Relaxed structures: Pb(111) on ZnO(10−10) (wurtzite structure)

The metal film is strained to fit the substrate, and the learned potential PET-MAD placed it. DFT then relaxed the substrate's upper half and the film's two nearest planes, with the rest of the film rigid.

The strained film alone (48 Pb atoms), relaxed in r2SCAN+rVV10:
48
Lattice="3.2252 10.391 0 -12.9007 0 0 0 0 28.5811" pbc="T T F"
Pb -10.653 0.019 14.481
Pb -7.163 0.901 14.508
Pb -3.679 1.759 14.525
Pb -0.163 2.607 14.534
Pb -9.585 3.471 14.522
Pb -6.098 4.336 14.529
Pb -2.597 5.222 14.54
Pb 0.904 6.097 14.534
Pb -8.507 6.972 14.528
Pb -5.02 7.805 14.526
Pb -1.524 8.697 14.53
Pb 1.98 9.557 14.53
Pb -5.165 0.334 17.188
Pb -1.681 1.204 17.183
Pb -11.079 2.07 17.191
Pb -7.587 2.938 17.176
Pb -4.092 3.807 17.167
Pb -0.601 4.656 17.19
Pb -10.003 5.531 17.183
Pb -6.52 6.409 17.19
Pb -3.019 7.266 17.179
Pb 0.478 8.124 17.181
Pb -8.935 9 17.18
Pb -5.437 9.855 17.174
Pb -12.584 0.581 20.073
Pb -9.09 1.447 20.073
Pb -5.597 2.313 20.073
Pb -2.103 3.179 20.073
Pb -11.509 4.045 20.073
Pb -8.015 4.911 20.073
Pb -4.522 5.777 20.073
Pb -1.028 6.643 20.073
Pb -10.434 7.508 20.073
Pb -6.94 8.374 20.073
Pb -3.446 9.24 20.073
Pb 0.047 10.106 20.073
Pb -10.613 0.004 22.933
Pb -7.12 0.87 22.933
Pb -3.626 1.736 22.933
Pb -0.132 2.602 22.933
Pb -9.539 3.468 22.933
Pb -6.044 4.333 22.933
Pb -2.551 5.199 22.933
Pb 0.943 6.065 22.933
Pb -8.463 6.931 22.933
Pb -4.97 7.797 22.933
Pb -1.475 8.663 22.933
Pb 2.018 9.529 22.933

The substrate's slab alone (48 O and 48 Zn atoms), relaxed in r2SCAN+rVV10:
96
Lattice="3.2252 10.391 0 -12.9007 0 0 0 0 28.5811" pbc="T T F"
O -9.675 1.986 5.5
O -6.45 1.986 5.5
O -3.225 1.986 5.5
O 0 1.986 5.5
O -9.675 7.181 5.5
O -6.45 7.181 5.5
O -3.225 7.181 5.5
O 0 7.181 5.5
Zn -9.678 0.167 5.771
Zn -6.453 0.167 5.771
Zn -3.228 0.167 5.771
Zn -0.003 0.167 5.771
Zn -9.678 5.362 5.771
Zn -6.453 5.362 5.771
Zn -3.228 5.362 5.771
Zn -0.003 5.362 5.771
Zn -11.287 2.583 6.318
Zn -8.062 2.583 6.318
Zn -4.837 2.583 6.318
Zn -1.612 2.583 6.318
Zn -8.062 7.779 6.318
Zn -4.837 7.779 6.318
Zn -1.612 7.779 6.318
Zn 1.614 7.779 6.318
O -11.291 4.55 6.381
O -8.066 4.55 6.381
O -4.84 4.55 6.381
O -1.615 4.55 6.381
O -8.066 9.746 6.381
O -4.84 9.746 6.381
O -1.615 9.746 6.381
O 1.61 9.746 6.381
Zn -11.288 0.002 8.28
Zn -8.063 0.002 8.28
Zn -4.838 0.002 8.28
Zn -1.613 0.002 8.28
O -11.288 1.973 8.28
O -8.063 1.973 8.28
O -4.838 1.973 8.28
O -1.613 1.973 8.28
Zn -8.063 5.197 8.28
Zn -4.838 5.197 8.28
Zn -1.613 5.197 8.28
Zn 1.613 5.197 8.28
O -8.063 7.169 8.28
O -4.838 7.169 8.28
O -1.613 7.169 8.28
O 1.613 7.169 8.28
Zn -9.677 2.618 9.129
Zn -6.451 2.618 9.129
Zn -3.226 2.618 9.129
Zn -0.001 2.618 9.129
Zn -9.677 7.813 9.129
Zn -6.452 7.813 9.129
Zn -3.226 7.813 9.129
Zn -0.001 7.813 9.129
O -9.676 4.583 9.18
O -6.451 4.583 9.18
O -3.226 4.583 9.18
O -0.001 4.583 9.18
O -9.676 9.778 9.18
O -6.451 9.778 9.18
O -3.226 9.778 9.18
O -0.001 9.778 9.18
O -9.675 1.987 11.044
O -6.45 1.987 11.044
O -3.225 1.987 11.044
O 0 1.987 11.044
O -9.675 7.182 11.044
O -6.45 7.182 11.044
O -3.225 7.182 11.044
O 0 7.182 11.044
Zn -9.676 0.02 11.136
Zn -6.451 0.02 11.136
Zn -3.226 0.02 11.136
Zn 0 0.02 11.136
Zn -9.676 5.216 11.136
Zn -6.451 5.216 11.136
Zn -3.226 5.216 11.136
Zn 0 5.216 11.136
Zn -11.288 2.797 11.658
Zn -8.062 2.797 11.658
Zn -4.837 2.797 11.658
Zn -1.612 2.797 11.658
Zn -8.062 7.993 11.658
Zn -4.837 7.993 11.658
Zn -1.612 7.993 11.658
Zn 1.613 7.993 11.658
O -11.289 4.617 11.955
O -8.063 4.617 11.955
O -4.838 4.617 11.955
O -1.613 4.617 11.955
O -8.063 9.812 11.955
O -4.838 9.812 11.955
O -1.613 9.812 11.955
O 1.612 9.812 11.955

The strained film alone (48 Pb atoms), relaxed in r2SCAN+rVV10:
48
Lattice="3.2252 10.391 0 -12.9007 0 0 0 0 28.5811" pbc="T T F"
Pb -6.487 4.173 14.449
Pb 0.503 5.907 14.447
Pb -1.918 8.504 14.45
Pb 1.575 9.368 14.449
Pb -7.57 0.709 14.453
Pb -4.068 1.575 14.452
Pb -0.578 2.442 14.453
Pb -9.982 3.297 14.453
Pb -2.995 5.046 14.453
Pb -8.907 6.769 14.451
Pb -5.408 7.635 14.452
Pb -7.833 10.234 14.451
Pb -5.573 0.162 17.105
Pb -2.079 1.029 17.106
Pb -11.49 1.893 17.108
Pb -7.99 2.76 17.106
Pb -4.498 3.625 17.106
Pb -1 4.501 17.105
Pb -10.409 5.355 17.104
Pb -6.914 6.223 17.105
Pb -3.421 7.092 17.108
Pb 0.073 7.957 17.104
Pb -9.335 8.82 17.105
Pb -5.843 9.687 17.108
Pb -0.081 0.426 19.979
Pb -9.488 1.292 19.979
Pb -5.994 2.158 19.979
Pb -2.5 3.023 19.979
Pb 0.994 3.889 19.979
Pb -8.413 4.755 19.979
Pb -4.919 5.621 19.979
Pb -1.425 6.487 19.979
Pb 2.069 7.353 19.979
Pb -7.338 8.219 19.979
Pb -3.844 9.085 19.979
Pb -0.35 9.951 19.979
Pb -7.517 0.714 22.839
Pb -4.023 1.58 22.839
Pb -0.529 2.446 22.839
Pb -9.936 3.312 22.839
Pb -6.442 4.178 22.839
Pb -2.948 5.044 22.839
Pb 0.546 5.91 22.839
Pb -8.861 6.776 22.839
Pb -5.367 7.642 22.839
Pb -1.873 8.508 22.839
Pb 1.621 9.374 22.839
Pb -7.786 10.239 22.839
